Relaxed structures: P63mc ZnO(11-20) on Cm ScAl3N4(010) [wurtzite (11-20)]

2 cells of ZnO(11-20) on 1 of ScAl3N4(010), with [1-100] along [001]; the film is strained by −0.1% and −2.8% in the plane and +1.7% along its normal. The learned potential PET-MAD placed the film on the substrate, for up to three pairs of terminations. DFT then relaxed up to 6 Å on each side of the interface, with the rest of the substrate held and the rest of the film rigid, and the same atoms of each slab alone.

The strained slab of P63mc ZnO(11-20) alone (56 O and 56 Zn atoms), relaxed in r2SCAN+rVV10:
112
Lattice="5.592 0 0 0.0003 10.1111 0 0 0 34.56" pbc="T T F"
O 2.682 2.031 6.597
O 4.67 4.558 6.598
O 2.682 7.087 6.597
O 4.671 9.613 6.598
Zn 2.954 0.203 6.847
Zn 4.401 2.729 6.845
Zn 2.954 5.259 6.847
Zn 4.401 7.785 6.845
Zn 5.568 0.068 8.21
Zn 1.785 2.596 8.211
Zn 5.569 5.124 8.21
Zn 1.785 7.651 8.211
O 5.51 2.034 8.266
O 1.844 4.561 8.267
O 5.511 7.089 8.266
O 1.844 9.617 8.267
Zn 2.754 0.072 9.918
O 2.721 2.044 9.881
Zn 4.6 2.599 9.918
O 4.633 4.572 9.881
Zn 2.754 5.128 9.918
O 2.721 7.1 9.881
Zn 4.601 7.655 9.918
O 4.634 9.627 9.881
Zn 5.535 0.063 11.527
O 5.531 2.036 11.538
Zn 1.818 2.59 11.528
O 1.822 4.563 11.537
Zn 5.535 5.119 11.527
O 5.531 7.092 11.538
Zn 1.819 7.645 11.528
O 1.822 9.619 11.537
Zn 2.736 0.065 13.169
O 2.735 2.038 13.17
Zn 4.614 2.593 13.171
O 4.62 4.567 13.168
Zn 2.736 5.12 13.169
O 2.735 7.094 13.17
Zn 4.614 7.649 13.171
O 4.62 9.623 13.168
Zn 5.532 0.065 14.812
O 5.53 2.038 14.813
Zn 1.818 2.593 14.814
O 1.824 4.567 14.811
Zn 5.532 5.12 14.812
O 5.531 7.094 14.813
Zn 1.818 7.649 14.814
O 1.824 9.623 14.811
Zn 2.736 0.065 16.455
O 2.735 2.038 16.456
Zn 4.614 2.593 16.457
O 4.62 4.567 16.455
Zn 2.736 5.12 16.455
O 2.735 7.094 16.456
Zn 4.614 7.649 16.457
O 4.62 9.623 16.455
Zn 5.532 0.065 18.098
O 5.53 2.038 18.099
Zn 1.818 2.593 18.1
O 1.824 4.567 18.098
Zn 5.532 5.12 18.098
O 5.531 7.094 18.099
Zn 1.818 7.649 18.1
O 1.824 9.623 18.098
Zn 2.736 0.065 19.741
O 2.735 2.038 19.743
Zn 4.614 2.593 19.743
O 4.62 4.567 19.741
Zn 2.736 5.12 19.741
O 2.735 7.094 19.743
Zn 4.614 7.649 19.743
O 4.62 9.623 19.741
Zn 5.532 0.065 21.384
O 5.53 2.038 21.386
Zn 1.818 2.593 21.386
O 1.824 4.567 21.384
Zn 5.532 5.12 21.384
O 5.531 7.094 21.386
Zn 1.818 7.649 21.386
O 1.824 9.623 21.384
Zn 2.736 0.065 23.027
O 2.735 2.038 23.029
Zn 4.614 2.593 23.029
O 4.62 4.567 23.027
Zn 2.736 5.12 23.027
O 2.735 7.094 23.029
Zn 4.614 7.649 23.029
O 4.62 9.623 23.027
Zn 5.551 0.076 24.643
Zn 1.802 2.603 24.646
Zn 5.551 5.132 24.643
Zn 1.803 7.658 24.646
O 5.515 2.047 24.678
O 1.838 4.574 24.677
O 5.516 7.103 24.678
O 1.838 9.63 24.677
Zn 2.774 0.068 26.349
O 2.712 2.033 26.296
Zn 4.578 2.596 26.349
O 4.639 4.561 26.293
Zn 2.774 5.124 26.349
O 2.712 7.089 26.296
Zn 4.578 7.651 26.349
O 4.64 9.616 26.293
Zn 0.159 0.202 27.711
Zn 1.602 2.729 27.718
Zn 0.16 5.257 27.711
Zn 1.603 7.784 27.718
O 5.478 2.027 27.96
O 1.876 4.556 27.963
O 5.479 7.083 27.96
O 1.877 9.612 27.963
